Relaxed surfaces of In2BiAs (I-42d)

Miller indices refer to the conventional cell with roughly a = 6.5 Å, c = 12.9 Å. A slab's termination, or an adsorbate's site, needn't be the most stable one. Unless it was free, the lattice is the bulk crystal's, which may come from another functional.

A (110) slab with Bi2In6 beyond the crystal's formula (As4Bi6In14), relaxed in r2SCAN+rVV10:
24
Lattice="7.8023 0 0 -2.5423 7.3765 0 0 0 30.6028" pbc="T T F"
In 3.598 5.513 9.406
Bi 1.095 7.247 9.448
In -1.216 5.455 10.118
In 4.787 2.698 10.291
In 0.025 3.197 11.616
Bi 7.571 0.225 11.747
As 2.603 3.994 11.759
In 2.226 6.665 12.143
In 3.727 2.978 13.979
Bi -1.335 3.918 14.141
As 3.572 0.323 14.233
In -1.5 6.826 14.262
In 2.401 6.826 16.341
As 7.473 0.323 16.37
Bi 2.566 3.918 16.462
In -0.174 2.978 16.624
In -1.675 6.665 18.46
As -1.298 3.994 18.844
Bi 3.67 0.225 18.856
In 3.926 3.197 18.986
In 0.886 2.698 20.312
In 2.685 5.455 20.485
In -0.303 5.513 21.197
Bi 4.996 7.247 21.155

A (110) slab with In2 beyond the crystal's formula (As6Bi6In14), relaxed in r2SCAN+rVV10:
26
Lattice="7.8023 0 0 -2.5423 7.3765 0 0 0 30.0267" pbc="T T F"
In 2.818 0.398 8.455
Bi 2.586 3.449 8.956
As 0.08 0.006 9.163
In 2.797 6.412 9.18
In 0.069 2.509 9.959
In -1.452 6.352 11.438
In 3.706 2.732 11.584
As 6.232 3.683 11.611
Bi 1.327 7.2 11.698
In -0.173 2.858 13.767
As 2.402 3.565 13.77
Bi 5.023 7.334 13.835
In 2.394 6.18 14.195
In 3.665 2.492 15.832
Bi 6.294 3.646 16.192
In -1.444 6.546 16.26
As 1.131 7.253 16.256
Bi 2.599 3.511 18.328
In 2.435 6.421 18.443
As 4.96 7.371 18.416
In -0.18 2.664 18.589
In -1.202 6.197 20.068
In 4.068 2.724 20.846
As -1.191 3.694 20.864
Bi 1.315 7.137 21.07
In 1.547 4.087 21.572

A (110) slab with In2 beyond the crystal's formula (As6Bi6In14), relaxed in r2SCAN+rVV10:
26
Lattice="7.8023 0 0 -2.5423 7.3765 0 0 0 30.0267" pbc="T T F"
In 2.841 0.369 8.438
Bi 2.576 3.438 8.932
As -2.464 7.368 9.161
In 2.8 6.389 9.259
In 0.077 2.49 9.966
In -1.453 6.354 11.435
In 3.707 2.767 11.563
As 6.243 3.685 11.616
Bi 1.306 7.238 11.731
In -0.165 2.856 13.771
As 2.4 3.579 13.753
Bi 5.02 7.329 13.835
In 2.379 6.192 14.205
In 3.651 2.504 15.821
Bi 6.291 3.641 16.191
In -1.437 6.544 16.256
As 1.129 7.267 16.273
Bi 2.577 3.55 18.296
As 4.972 7.374 18.41
In 2.436 6.456 18.464
In -0.182 2.666 18.592
In -1.194 6.179 20.061
In 4.071 2.701 20.767
As -1.193 3.68 20.866
Bi 1.305 7.127 21.095
In 1.57 4.057 21.589

A (110) slab with Bi8In10 beyond the crystal's formula (As6Bi14In22), relaxed in r2SCAN+rVV10:
42
Lattice="9.0599 0 0 0 12.7053 0 0 0 28.3379" pbc="T T F"
Bi 0.165 8.107 7.706
Bi 4.871 3.167 8.176
In 8.535 10.595 8.838
Bi 4.598 5.98 9.476
Bi 0.312 0.518 9.736
In 7.385 7.158 9.839
In 6.951 2.248 9.98
In 3.493 1.326 10.137
In 1.868 7.497 10.085
Bi 6.663 9.688 11.501
In 4.214 11.483 11.482
In 8.973 5.321 11.566
As 2.261 9.63 11.83
Bi 2.165 3.297 11.884
In 0.111 11.243 12
As 6.975 3.551 12.236
In 4.635 4.904 12.168
In 6.953 1.652 14.086
As 0 0.025 14.169
Bi 4.53 0.009 14.169
Bi 0 6.659 14.169
As 4.53 6.68 14.169
In 2.397 8.313 14.165
In 6.662 8.313 14.173
In 2.107 1.652 14.251
As 2.085 3.551 16.102
In 4.425 4.904 16.169
In 8.949 11.243 16.338
Bi 6.895 3.297 16.454
As 6.798 9.63 16.508
In 0.087 5.321 16.772
Bi 2.397 9.688 16.837
In 4.846 11.483 16.856
In 5.567 1.326 18.201
In 7.191 7.497 18.253
In 2.109 2.248 18.358
In 1.675 7.158 18.498
Bi 8.748 0.518 18.602
Bi 4.462 5.98 18.862
In 0.525 10.595 19.5
Bi 4.189 3.167 20.162
Bi 8.895 8.107 20.631

A (110) slab with Bi4In6 beyond the crystal's formula (As4Bi8In14), relaxed in r2SCAN+rVV10:
26
Lattice="7.8023 0 0 -2.5423 7.3765 0 0 0 30.6028" pbc="T T F"
Bi 4.838 4.303 7.77
In 3.675 6.804 8.781
Bi 0.844 7.278 9.564
In 3.568 2.847 9.895
In -1.273 5.117 10.042
Bi 7.574 0.043 11.614
In -0.159 3.034 11.65
As 2.368 3.807 12.013
In 2.254 6.512 12.061
In 3.611 2.672 14.057
Bi 6.3 3.687 14.143
As 3.54 0.032 14.23
In -1.553 6.596 14.21
As 7.441 0.032 16.373
In 2.348 6.596 16.393
In -0.291 2.672 16.545
Bi 2.399 3.687 16.46
In -1.647 6.512 18.542
As 6.269 3.807 18.59
Bi 3.673 0.043 18.989
In 3.742 3.034 18.953
In 2.628 5.117 20.561
In -0.333 2.847 20.708
Bi 4.746 7.278 21.038
In -0.226 6.804 21.822
Bi 0.937 4.303 22.832

A (110) slab with Bi6In6 beyond the crystal's formula (As6Bi12In18), relaxed in r2SCAN+rVV10:
36
Lattice="9.0599 0 0 0 12.7053 0 0 0 28.0498" pbc="T T F"
Bi 1.975 12.475 8.006
Bi 6.693 9.705 9.145
Bi 2.37 2.587 9.155
In 4.347 11.492 9.537
In 8.908 11.548 9.828
In 8.856 3.536 10.127
As 4.581 6.251 11.456
Bi 8.89 6.286 11.457
In 7.082 1.867 11.611
In 6.463 8.125 11.666
Bi 4.636 0.33 11.919
In 2.145 1.831 12.001
In 2.388 7.482 12.007
As 0.036 0.14 12.08
In 4.47 5.123 13.865
Bi 6.795 3.413 14.025
As 2.265 3.55 14.025
As 6.795 9.375 14.025
Bi 2.265 9.593 14.025
In 8.783 11.08 13.999
In 4.807 11.08 14.051
In 0.06 5.123 14.185
As 4.494 0.14 15.97
In 2.385 1.831 16.049
In 2.142 7.482 16.042
Bi 8.954 0.33 16.13
In 6.508 1.867 16.438
In 7.126 8.125 16.384
Bi 4.699 6.286 16.593
As 9.009 6.251 16.593
In 4.734 3.536 17.923
In 4.682 11.548 18.222
In 0.183 11.492 18.513
Bi 2.16 2.587 18.895
Bi 6.897 9.705 18.904
Bi 2.555 12.475 20.044

A (102) slab with CO added as an adsorbate (As8Bi8CIn16O), relaxed in RPBE with the first 16 atoms held:
34
Lattice="6.6137 0 0 0 18.6066 0 0 0 21.729" pbc="T T F"
Bi 6.596 13.905 5.739
Bi 0.033 18.591 5.714
As 0.058 4.703 5.939
As 6.596 9.312 5.939
In 5.298 2.49 6.604
In 5.427 6.977 6.651
In 5.237 11.475 6.797
In 5.123 16.285 6.781
In 1.511 9.423 8.183
In 1.675 13.929 8.22
In 1.294 4.648 8.349
In 1.468 18.441 8.338
Bi 3.16 6.967 8.523
As 3.146 11.608 8.506
Bi 3.144 2.311 8.596
As 3.141 16.247 8.607
Bi 6.449 13.923 10.631
As 6.452 18.592 10.625
As 6.457 4.606 10.724
Bi 6.461 9.242 10.702
In 4.613 11.576 10.871
In 4.775 16.399 10.887
In 4.977 2.296 11.011
In 4.822 6.788 11.044
In 1.933 4.75 12.435
In 1.814 18.553 12.458
In 2.119 9.24 12.565
In 1.981 13.73 12.636
As 3.289 6.915 13.285
As 3.362 11.512 13.275
Bi 3.286 2.326 13.495
Bi 3.332 16.237 13.511
C 6.573 13.351 15.887
O 6.113 13.095 16.898
